Relaxed crystal structures

Ni2ZrSn (Fm-3m), relaxed in r2SCAN+rVV10:
{"group": "Fm-3m", "cell": {"a": 6.243}, "sites": [["Zr", "4a", 0, 0, 0], ["Sn", "4b", 0.5, 0.5, 0.5], ["Ni", "8c", 0.25, 0.25, 0.25]]}

ZrNi (Cmcm), relaxed in r2SCAN+rVV10:
{"group": "Cmcm", "cell": {"a": 3.253, "b": 9.988, "c": 4.034}, "sites": [["Zr", "4c", 0, 0.3617, 0.25], ["Ni", "4c", 0, 0.0831, 0.25]]}

Ni2ZrSi (P63/mmc), relaxed in r2SCAN+rVV10:
{"group": "P6_3/mmc", "cell": {"a": 3.94, "c": 8.106}, "sites": [["Zr", "2c", "1/3", "2/3", 0.25], ["Si", "2a", 0, 0, 0], ["Ni", "4f", "1/3", "2/3", 0.5802]]}

ZrNiCuAl (F-43m), relaxed in r2SCAN+rVV10:
{"group": "F-43m", "cell": {"a": 6.122}, "sites": [["Zr", "4a", 0, 0, 0], ["Al", "4b", 0.5, 0.5, 0.5], ["Ni", "4c", 0.25, 0.25, 0.25], ["Cu", "4d", 0.75, 0.75, 0.75]]}

MgZrNiZn (F-43m), relaxed in r2SCAN+rVV10:
{"group": "F-43m", "cell": {"a": 6.334}, "sites": [["Zr", "4a", 0, 0, 0], ["Mg", "4b", 0.5, 0.5, 0.5], ["Ni", "4c", 0.25, 0.25, 0.25], ["Zn", "4d", 0.75, 0.75, 0.75]]}

ZrNiBeZn (F-43m), relaxed in r2SCAN+rVV10:
{"group": "F-43m", "cell": {"a": 5.969}, "sites": [["Zr", "4a", 0, 0, 0], ["Zn", "4b", 0.5, 0.5, 0.5], ["Ni", "4c", 0.25, 0.25, 0.25], ["Be", "4d", 0.75, 0.75, 0.75]]}

Zr2Ni3ZnGa2 (P-4m2), relaxed in r2SCAN+rVV10:
{"group": "P-4m2", "cell": {"a": 4.322, "c": 6.105}, "sites": [["Zn", "1a", 0, 0, 0], ["Ni", "1b", 0.5, 0.5, 0], ["Ni", "1c", 0.5, 0.5, 0.5], ["Ni", "1d", 0, 0, 0.5], ["Zr", "2g", 0, 0.5, 0.2608], ["Ga", "2g", 0, 0.5, 0.7446]]}

Zr2Ni3Si (P63/mmc), relaxed in r2SCAN+rVV10:
{"group": "P6_3/mmc", "cell": {"a": 4.985, "c": 7.73}, "sites": [["Zr", "4f", "1/3", "2/3", 0.0539], ["Si", "2a", 0, 0, 0], ["Ni", "6h", 0.8327, 0.6654, 0.25]]}

MgZrNiCd (F-43m), relaxed in r2SCAN+rVV10:
{"group": "F-43m", "cell": {"a": 6.456}, "sites": [["Zr", "4a", 0, 0, 0], ["Cd", "4b", 0.5, 0.5, 0.5], ["Ni", "4c", 0.25, 0.25, 0.25], ["Mg", "4d", 0.75, 0.75, 0.75]]}

Ni5Zr3Te6 (P31m), relaxed in r2SCAN+rVV10:
{"group": "P31m", "cell": {"a": 7.264, "c": 7.044}, "sites": [["Zr", "3c", 0.313, 0, 0.5], ["Te", "1a", 0, 0, 0.7837], ["Te", "2b", "1/3", "2/3", 0.7845], ["Te", "3c", 0.6593, 0, 0.244], ["Ni", "2b", "1/3", "2/3", 0.4103], ["Ni", "3c", 0.6571, 0, 0.6416]]}

Ni5Zr3Te6 (Cm), relaxed in r2SCAN+rVV10:
{"group": "Cm", "cell": {"a": 22.167, "b": 4.031, "c": 7.067, "beta": 92.43}, "sites": [["Zr", "2a", 0.995, 0, 0.49], ["Zr", "2a", 0.6755, 0, 0.4782], ["Zr", "2a", 0.3576, 0, 0.4479], ["Te", "2a", 0.5599, 0, 0.7474], ["Te", "2a", 0.2297, 0, 0.7405], ["Te", "2a", 0.8933, 0, 0.7405], ["Te", "2a", 0.1241, 0, 0.2107], ["Te", "2a", 0.7891, 0, 0.1884], ["Te", "2a", 0.4642, 0, 0.1792], ["Ni", "2a", 0.5627, 0, 0.3718], ["Ni", "2a", 0.2454, 0, 0.3598], ["Ni", "2a", 0.9026, 0, 0.2309], ["Ni", "2a", 0.1104, 0, 0.5896], ["Ni", "2a", 0.7862, 0, 0.5754]]}

Ni5Zr3Te6 (Cm), relaxed in r2SCAN+rVV10:
{"group": "Cm", "cell": {"a": 7.086, "b": 12.537, "c": 6.931, "beta": 88.5}, "sites": [["Zr", "2a", 0.335, 0, 0.515], ["Zr", "4b", 0.798, 0.1435, 0.4897], ["Te", "2a", -0.0034, 0, 0.7731], ["Te", "4b", 0.9733, 0.3224, 0.7782], ["Te", "2a", 0.6222, 0, 0.1989], ["Te", "4b", 0.6278, 0.3366, 0.2274], ["Ni", "4b", 0.9611, 0.3294, 0.3593], ["Ni", "2a", 0.6403, 0, 0.7682], ["Ni", "4b", 0.6576, 0.3257, 0.6021]]}

Ni5Zr3Te6 (P3), relaxed in r2SCAN+rVV10:
{"group": "P3", "cell": {"a": 7.178, "c": 6.856}, "sites": [["Zr", "3d", 0.3124, 0.9707, 0.495], ["Te", "1a", 0, 0, 0.782], ["Te", "1b", "1/3", "2/3", 0.7987], ["Te", "1c", "2/3", "1/3", 0.8096], ["Te", "3d", 0.6748, 0.0168, 0.2423], ["Ni", "1b", "1/3", "2/3", 0.1911], ["Ni", "1c", "2/3", "1/3", 0.4382], ["Ni", "3d", 0.663, 0.0094, 0.65]]}

Ni5Zr3Te6 (P31m), relaxed in r2SCAN+rVV10:
{"group": "P31m", "cell": {"a": 7.173, "c": 6.724}, "sites": [["Zr", "3c", 0.3407, 0, 0.495], ["Te", "1a", 0, 0, 0.791], ["Te", "2b", "1/3", "2/3", 0.7943], ["Te", "3c", 0.6765, 0, 0.2467], ["Ni", "2b", "1/3", "2/3", 0.1745], ["Ni", "3c", 0.6677, 0, 0.6427]]}

Ni5Zr3Te6 (Cm), relaxed in r2SCAN+rVV10:
{"group": "Cm", "cell": {"a": 7.216, "b": 12.503, "c": 7.306, "beta": 109.34}, "sites": [["Te", "2a", 0.667, 0, 0], ["Te", "4b", 0.6766, 0.3356, -0.0001], ["Zr", "2a", 0.4204, 0, 0.2439], ["Zr", "4b", 0.4293, 0.3342, 0.2639], ["Ni", "2a", 0.7992, 0, 0.387], ["Ni", "4b", 0.8051, 0.3334, 0.3868], ["Te", "2a", 0.1892, 0, 0.5388], ["Te", "4b", 0.187, 0.3339, 0.5396], ["Ni", "4b", 0.3088, 0.3339, 0.9061]]}

Ni5Zr3Te6 (Cm), relaxed in r2SCAN+rVV10:
{"group": "Cm", "cell": {"a": 18.035, "b": 4.253, "c": 8.568, "beta": 103.91}, "sites": [["Zr", "2a", 0, 0, 0.5], ["Zr", "2a", 0.6643, 0, 0.3311], ["Zr", "2a", 0.6698, 0, 0.8347], ["Ni", "2a", 0.4205, 0, 0.4602], ["Ni", "2a", 0.7445, 0, 0.126], ["Ni", "2a", 0.7479, 0, 0.6198], ["Ni", "2a", 0.0826, 0, 0.295], ["Ni", "2a", 0.0866, 0, 0.7852], ["Te", "2a", 0.8312, 0, 0.9177], ["Te", "2a", 0.8329, 0, 0.4145], ["Te", "2a", 0.1652, 0, 0.083], ["Te", "2a", 0.175, 0, 0.5853], ["Te", "2a", 0.4906, 0, 0.2306], ["Te", "2a", 0.4937, 0, 0.7591]]}

Ni5Zr3Te6 (P1), relaxed in r2SCAN+rVV10:
{"group": "P1", "cell": {"a": 7.252, "b": 7.282, "c": 7.286, "alpha": 100.19, "beta": 60.08, "gamma": 80.37}, "sites": [["Zr", "1a", 0, 0, 0], ["Zr", "1a", 0.163, 0.4869, 0.1774], ["Zr", "1a", 0.5028, 0.487, 0.5062], ["Ni", "1a", 0.2814, 0.1183, 0.0538], ["Ni", "1a", 0.4518, 0.6082, 0.2237], ["Ni", "1a", 0.6365, 0.1197, 0.3753], ["Ni", "1a", 0.7921, 0.6075, 0.5415], ["Ni", "1a", 0.1284, 0.6178, 0.8882], ["Te", "1a", 0.5871, 0.2305, 0.08], ["Te", "1a", 0.7372, 0.7494, 0.2611], ["Te", "1a", 0.9218, 0.2292, 0.4467], ["Te", "1a", 0.0706, 0.7456, 0.6], ["Te", "1a", 0.2565, 0.2308, 0.7472], ["Te", "1a", 0.4318, 0.7459, 0.9306]]}
